Relaxed structures: Pm-3m TiIr3(111) on R-3m PdCoO2(0001)

1 cell of TiIr3(111) on 4 of PdCoO2(0001), with [1-10] along [1-210]; the film is strained by +3.7% and +3.7% in the plane and −1.5% along its normal. The learned potential PET-MAD placed the film on the substrate, for up to three pairs of terminations. DFT then relaxed up to 6 Å on each side of the interface, with the rest of the substrate held and the rest of the film rigid, and the same atoms of each slab alone.

The interface (8 Co, 18 Ir, 16 O, 8 Pd and 6 Ti atoms), relaxed in r2SCAN+rVV10:
56
Lattice="5.634 0 0 -2.817 4.8792 0 0 0 35.84" pbc="T T F"
O 1.409 0.821 6.536
O 4.226 0.821 6.536
O 0.001 3.26 6.536
O 2.818 3.26 6.536
Co 0 1.634 7.403
Co 2.817 1.634 7.403
Co -1.409 4.073 7.403
Co 1.409 4.073 7.403
O 0.002 0.007 8.389
O 2.819 0.007 8.389
O -1.407 2.447 8.389
O 1.41 2.447 8.389
Pd 0.003 0.003 10.353
Pd 2.82 0.003 10.353
Pd -1.406 2.442 10.353
Pd 1.411 2.442 10.353
O -1.405 2.439 12.349
O 1.412 2.44 12.348
O -2.815 4.879 12.348
O 0.004 4.878 12.348
Co 1.411 0.813 13.306
Co 4.229 0.814 13.308
Co 0.002 3.252 13.308
Co 2.821 3.252 13.308
O 0.011 1.621 14.27
O 2.811 1.622 14.269
O -1.406 4.075 14.269
O 1.412 4.065 14.264
Pd 1.405 4.068 16.334
Pd -0.011 1.632 16.368
Pd 2.83 1.632 16.367
Pd -1.407 4.052 16.367
Ti 1.408 0.813 18.538
Ir 4.221 0.76 18.515
Ir 0.043 3.283 18.515
Ir 2.787 3.269 18.52
Ir 0.007 1.621 20.636
Ir 2.805 1.618 20.637
Ir -1.408 4.079 20.638
Ti 1.41 4.064 20.682
Ir 0.004 0.003 22.826
Ir 2.808 0.004 22.826
Ir 1.406 2.433 22.826
Ti 4.221 2.44 22.867
Ti 1.403 0.814 25.006
Ir 4.22 0.814 25.006
Ir -0.004 3.255 25.005
Ir 2.811 3.255 25.005
Ir -0.007 1.63 27.203
Ir 2.813 1.63 27.203
Ir -1.413 4.068 27.203
Ti 1.394 4.069 27.258
Ti -1.411 2.444 29.231
Ir 1.402 2.479 29.32
Ir 0.033 4.859 29.319
Ir 2.772 4.858 29.318

The strained slab of Pm-3m TiIr3(111) alone (18 Ir and 6 Ti atoms), relaxed in r2SCAN+rVV10:
24
Lattice="5.634 0 0 -2.817 4.8792 0 0 0 24" pbc="T T F"
Ir 4.22 0.758 6.63
Ir 0.042 3.281 6.63
Ir 2.792 3.264 6.629
Ti 1.403 0.814 6.669
Ir 0.014 1.615 8.719
Ir 2.796 1.608 8.72
Ir -1.406 4.089 8.72
Ti 1.409 4.063 8.711
Ir 0.002 0.001 10.909
Ir 2.81 0.001 10.909
Ir 1.406 2.433 10.909
Ti 4.218 2.44 10.954
Ti 1.405 0.812 13.087
Ir 4.221 0.812 13.087
Ir -0.002 3.253 13.086
Ir 2.812 3.252 13.086
Ir -0.005 1.627 15.284
Ir 2.814 1.628 15.284
Ir -1.412 4.065 15.284
Ti 1.396 4.066 15.339
Ti -1.409 2.441 17.313
Ir 1.403 2.476 17.401
Ir 0.035 4.857 17.4
Ir 2.774 4.855 17.399

The interface (8 Co, 18 Ir, 16 O, 8 Pd and 6 Ti atoms), relaxed in r2SCAN+rVV10:
56
Lattice="5.634 0 0 -2.817 4.8792 0 0 0 35.84" pbc="T T F"
Pd 0.01 0.014 6.567
Pd 2.827 0.014 6.567
Pd -1.399 2.454 6.567
Pd 1.418 2.454 6.567
O 2.815 0.003 8.632
O 5.632 0.003 8.632
O 1.406 2.442 8.632
O 4.223 2.442 8.632
Co 1.405 0.815 9.57
Co 4.223 0.815 9.57
Co -0.003 3.255 9.57
Co 2.814 3.255 9.57
O -0.002 1.629 10.525
O 2.815 1.629 10.525
O -1.411 4.068 10.525
O 1.406 4.068 10.525
Pd -0.001 1.626 12.517
Pd 2.815 1.626 12.517
Pd -1.41 4.065 12.514
Pd 1.407 4.065 12.517
O -0.001 1.624 14.512
O 2.817 1.623 14.512
O -1.41 4.063 14.508
O 1.407 4.063 14.512
Co -1.41 2.441 15.463
Co 1.408 2.436 15.47
Co -0.005 4.874 15.463
Co 2.819 4.875 15.462
O 1.406 0.799 16.435
O -0.009 3.254 16.435
O 2.825 3.256 16.435
O 4.224 0.81 16.484
Ir 1.397 0.836 18.49
Ti 4.221 0.812 18.472
Ir 0.017 3.239 18.492
Ir 2.788 3.245 18.49
Ir -0.031 1.615 20.611
Ir 2.823 1.619 20.609
Ti -1.421 4.069 20.555
Ir 1.4 4.093 20.611
Ir 2.809 0.005 22.795
Ir 5.617 0.006 22.794
Ti 1.398 2.441 22.824
Ir 4.214 2.438 22.795
Ir 1.394 0.817 24.967
Ti 4.211 0.817 24.967
Ir -0.015 3.257 24.966
Ir 2.804 3.258 24.966
Ir -0.013 1.633 27.164
Ir 2.801 1.632 27.164
Ti -1.432 4.071 27.22
Ir 1.395 4.07 27.164
Ti 1.397 2.446 29.192
Ir -1.424 2.481 29.281
Ir -2.793 4.862 29.28
Ir -0.054 4.86 29.279
